Relaxed structures from a DFT study of H2O adsorbed on Ge(100)-(2×1), with one SH and one H on each dimer, and every SH on the same side of the row

They can include metastable forms and reference structures, such as a clean host or a free molecule. Learned potentials proposed many of the starting structures, and made any amorphous part.

A slab (Ge56H26OS4), relaxed in r2SCAN+rVV10 with the first 32 atoms held:
87
Lattice="11.3135 0 0 0 11.3135 0 0 0 29" pbc="T T F"
H 3.677 0.849 5.008
H 9.332 0.846 5.002
H 4.809 1.98 5.006
H 10.468 1.982 5.001
H 0.847 3.673 5.001
H 6.505 3.678 5.008
H 1.982 4.81 5.002
H 7.637 4.81 5.006
H 3.675 6.502 5
H 9.333 6.506 5.008
H 4.812 7.638 5.001
H 10.465 7.64 5.005
H 0.85 9.334 5.009
H 6.503 9.33 5.001
H 1.98 10.467 5.006
H 7.641 10.466 5
Ge 2.828 0 5.938
Ge 8.485 0 5.938
Ge 0 2.828 5.938
Ge 5.657 2.828 5.938
Ge 2.828 5.657 5.938
Ge 8.485 5.657 5.938
Ge 0 8.485 5.938
Ge 5.657 8.485 5.938
Ge 1.414 1.414 7.353
Ge 7.071 1.414 7.353
Ge 4.243 4.243 7.353
Ge 9.899 4.243 7.353
Ge 1.414 7.071 7.353
Ge 7.071 7.071 7.353
Ge 4.243 9.899 7.353
Ge 9.899 9.899 7.353
Ge 11.292 0.02 8.759
Ge 2.808 2.85 8.758
Ge 8.506 2.808 8.758
Ge 0.021 5.635 8.759
Ge 5.636 5.681 8.761
Ge 2.849 8.466 8.758
Ge 8.462 8.505 8.76
Ge 5.677 11.291 8.758
Ge 4.242 1.414 10.085
Ge 7.074 4.245 10.088
Ge 9.898 7.07 10.089
Ge 1.418 9.903 10.089
Ge 9.896 1.412 10.249
Ge 1.418 4.245 10.249
Ge 4.245 7.079 10.253
Ge 7.061 9.888 10.253
Ge 5.664 2.824 11.447
Ge 0.009 8.478 11.449
Ge 8.487 5.656 11.462
Ge 2.843 11.305 11.456
Ge 0 2.829 11.699
Ge 2.833 5.665 11.705
Ge 5.646 8.489 11.733
Ge 8.47 11.309 11.699
Ge 1.494 1.342 12.982
Ge 6.987 1.478 13.005
Ge 4.33 4.176 12.988
Ge 9.83 4.31 13.003
Ge 7.138 6.989 13.022
Ge 1.346 7.15 13.012
Ge 9.975 9.829 12.983
Ge 4.164 9.984 13.041
Ge 9.055 7.93 14.229
Ge 0.522 10.799 14.245
Ge 5.113 0.555 14.278
Ge 3.34 2.333 14.251
Ge 7.989 3.313 14.257
Ge 6.228 5.079 14.269
Ge 10.816 6.153 14.268
Ge 2.286 9.021 14.275
O 5.438 8.585 15.647
H 5.486 0.228 15.736
H 8.341 2.962 15.709
H 11.152 5.817 15.727
H 2.603 8.664 15.737
H 6.367 8.755 15.896
H 4.924 9.206 16.174
S 11.293 0.229 16.287
S 2.65 2.97 16.282
H 5.361 6.678 16.265
H 3.667 3.845 16.447
S 8.607 8.597 16.356
S 5.864 5.433 16.458
H 10.733 10.381 16.679
H 8.286 7.361 16.79

A slab (Ge56H26OS4), relaxed in r2SCAN+rVV10 with the first 32 atoms held:
87
Lattice="11.3135 0 0 0 11.3135 0 0 0 29" pbc="T T F"
H 3.677 0.849 5.008
H 9.332 0.846 5.002
H 4.809 1.98 5.006
H 10.468 1.982 5.001
H 0.847 3.673 5.001
H 6.505 3.678 5.008
H 1.982 4.81 5.002
H 7.637 4.81 5.006
H 3.675 6.502 5
H 9.333 6.506 5.008
H 4.812 7.638 5.001
H 10.465 7.64 5.005
H 0.85 9.334 5.009
H 6.503 9.33 5.001
H 1.98 10.467 5.006
H 7.641 10.466 5
Ge 2.828 0 5.938
Ge 8.485 0 5.938
Ge 0 2.828 5.938
Ge 5.657 2.828 5.938
Ge 2.828 5.657 5.938
Ge 8.485 5.657 5.938
Ge 0 8.485 5.938
Ge 5.657 8.485 5.938
Ge 1.414 1.414 7.353
Ge 7.071 1.414 7.353
Ge 4.243 4.243 7.353
Ge 9.899 4.243 7.353
Ge 1.414 7.071 7.353
Ge 7.071 7.071 7.353
Ge 4.243 9.899 7.353
Ge 9.899 9.899 7.353
Ge 11.293 0.024 8.762
Ge 2.805 2.849 8.76
Ge 8.509 2.806 8.758
Ge 0.022 5.633 8.758
Ge 5.635 5.678 8.758
Ge 2.846 8.468 8.758
Ge 8.465 8.507 8.757
Ge 5.675 11.294 8.759
Ge 4.236 1.411 10.092
Ge 7.074 4.243 10.082
Ge 9.9 7.07 10.082
Ge 1.419 9.908 10.094
Ge 4.235 7.069 10.246
Ge 7.075 9.904 10.247
Ge 9.91 1.426 10.257
Ge 1.403 4.229 10.256
Ge 5.665 2.821 11.445
Ge 8.508 5.635 11.446
Ge 0.008 8.479 11.446
Ge 2.825 0.007 11.476
Ge 8.487 0.015 11.702
Ge 11.308 2.834 11.747
Ge 2.812 5.654 11.701
Ge 5.651 8.49 11.69
Ge 6.998 1.494 13.01
Ge 4.314 4.165 12.982
Ge 9.825 4.328 13.05
Ge 7.151 6.998 12.953
Ge 1.325 7.137 13.01
Ge 9.977 9.828 12.982
Ge 4.178 9.971 13.003
Ge 1.487 1.343 13.052
Ge 6.203 5.123 14.215
Ge 8.998 7.969 14.228
Ge 5.158 0.502 14.271
Ge 3.402 2.286 14.265
Ge 7.96 3.351 14.28
Ge 10.777 6.199 14.297
Ge 2.329 8.98 14.253
Ge 0.55 10.739 14.266
O 11.119 3.008 15.377
H 5.516 0.153 15.722
H 8.257 3.008 15.745
H 2.684 8.62 15.706
H 10.866 2.172 15.798
H 0.658 3.228 15.787
H 11.144 5.882 15.752
H 4.962 6.682 16.091
S 8.345 8.768 16.227
S 2.897 2.841 16.396
H 3.762 3.881 16.442
S 5.749 5.628 16.38
S 0.072 11.253 16.413
H 10.505 10.245 16.585
H 7.814 7.603 16.654
